Relaxed structures: I-42d CuAlS2(110) on Fm-3m ZrO2(110)

1 cell of CuAlS2(110) on 2 of ZrO2(110), with [1-1-1] along [1-1-2]; the film is strained by −2.7% and −3.7% in the plane and +2.8% along its normal. The learned potential PET-MAD placed the film on the substrate, for up to three pairs of terminations. DFT then relaxed up to 6 Å on each side of the interface, with the rest of the substrate held and the rest of the film rigid, and the same atoms of each slab alone.

The interface (10 Al, 10 Cu, 44 O, 20 S and 22 Zr atoms), relaxed in r2SCAN+rVV10:
106
Lattice="3.5926 5.0807 0 -3.5926 5.0807 0 0 0 51.2" pbc="T T F"
O -1.797 3.863 6.749
O 1.796 3.863 6.749
O -1.796 6.308 6.749
O 1.796 6.308 6.749
Zr -3.592 5.079 7.013
Zr 0.001 5.079 7.013
Zr -1.795 2.539 8.403
Zr -1.795 7.62 8.403
O 0.001 1.272 8.586
O 0.002 3.796 8.585
O 0.001 6.353 8.586
O 0.002 8.877 8.585
O -1.796 3.819 10.38
O 1.797 3.819 10.38
O -1.796 6.352 10.379
O 1.797 6.352 10.379
Zr 0 0 10.453
Zr 0 5.081 10.453
O 0 1.27 12.168
Zr -1.796 2.54 12.168
Zr 1.796 2.54 12.168
O 0 3.811 12.168
O 0 6.351 12.168
O 0 8.891 12.168
Zr 0 0 13.964
O -1.796 3.811 13.964
O 1.796 3.811 13.964
Zr 0 5.081 13.964
O -1.796 6.351 13.964
O 1.796 6.351 13.964
O 0 1.27 15.761
Zr -1.796 2.54 15.761
Zr 1.796 2.54 15.761
O 0 3.811 15.761
O 0 6.351 15.761
O 0 8.891 15.761
Zr 0 0 17.557
O -1.796 3.811 17.557
O 1.796 3.811 17.557
Zr 0 5.081 17.557
O -1.796 6.351 17.557
O 1.796 6.351 17.557
O 0 1.27 19.353
Zr -1.796 2.54 19.353
Zr 1.796 2.54 19.353
O 0 3.811 19.353
O 0 6.351 19.353
O 0 8.891 19.353
O 1.805 3.64 21.105
Zr -0.014 5.047 21.118
Zr 0.009 10.13 21.146
O -1.806 3.645 21.198
O -1.791 6.199 21.164
O 1.788 6.178 21.199
Zr 1.786 2.615 22.934
O 0.138 3.992 22.899
O -0.147 9.062 22.942
O 0.049 1.423 23.047
O -0.055 6.506 23.092
Zr 1.803 7.563 23.06
O -1.772 3.932 24.418
Zr 0.003 5.043 24.694
O 1.728 3.652 24.793
Zr 0.007 10.098 24.75
O 1.815 6.261 24.895
O -1.817 6.24 25.301
Al 1.813 2.596 26.397
Cu 1.722 7.231 26.782
S 0.072 8.808 26.931
S -0.122 3.69 26.958
S -1.817 6.43 28.519
Cu -3.5 4.98 28.834
Al -0.143 5.025 28.796
S 1.762 6.194 28.777
S -0.07 3.741 30.628
Cu -1.869 7.422 30.567
Al 1.741 7.493 30.628
S -0.056 8.8 30.689
Cu -0.047 4.929 32.546
S 1.754 6.298 32.527
S -1.855 6.283 32.581
Al -0.055 10.047 32.553
S -0.06 8.825 34.44
S -0.042 3.757 34.495
Al -1.85 7.505 34.468
Cu 1.748 7.473 34.478
Al -0.055 4.966 36.389
S -1.839 6.298 36.364
S 1.738 6.283 36.418
Cu -0.047 10.01 36.383
S -0.06 3.744 38.277
Cu -1.844 7.473 38.315
Al 1.743 7.505 38.305
S -0.042 8.837 38.332
Cu -0.051 4.937 40.212
S -1.851 6.313 40.243
S 1.767 6.301 40.226
Al -0.03 10.052 40.213
S -0.011 8.762 42.045
S -0.121 3.733 42.142
Al 1.706 2.46 42.153
Cu 1.717 7.247 42.375
Cu -0.127 0.273 43.454
Al 0.105 5.462 43.528
S -1.813 6.394 44.06
S 1.805 6.345 44.463

The strained slab of I-42d CuAlS2(110) alone (10 Al, 10 Cu and 20 S atoms), relaxed in r2SCAN+rVV10:
40
Lattice="3.5926 5.0807 0 -3.5926 5.0807 0 0 0 32" pbc="T T F"
S -0.009 8.912 6.935
S -0.04 3.868 7.362
Cu -1.956 2.82 7.95
Al 1.888 2.936 7.884
Cu -0.083 9.817 9.029
Al -0.11 5.015 9.269
S -1.935 6.293 9.277
S 1.764 6.24 9.38
S -0.077 3.795 11.178
Cu -1.865 7.503 11.214
Al 1.744 7.531 11.217
S -0.047 8.866 11.199
Cu -0.065 4.95 13.117
Al 3.519 4.988 13.124
S 1.735 6.319 13.098
S -1.874 6.304 13.152
Al 1.724 2.446 15.039
Cu 1.73 7.494 15.049
S -0.079 8.846 15.011
S -0.061 3.778 15.066
S -1.857 6.319 16.935
Al -0.073 4.988 16.96
S 1.719 6.304 16.989
Cu -0.065 10.031 16.953
S -0.079 3.765 18.848
Cu -1.863 7.494 18.886
Al 1.724 7.527 18.876
S -0.06 8.858 18.903
Cu -0.069 4.958 20.783
S -1.87 6.334 20.814
S 1.748 6.322 20.797
Al -0.049 10.073 20.784
S -0.03 8.783 22.616
Al 1.687 2.482 22.724
S -0.139 3.755 22.713
Cu 1.699 7.268 22.946
Cu -0.146 0.294 24.024
Al 0.087 5.483 24.098
S -1.832 6.415 24.631
S 1.787 6.366 25.034
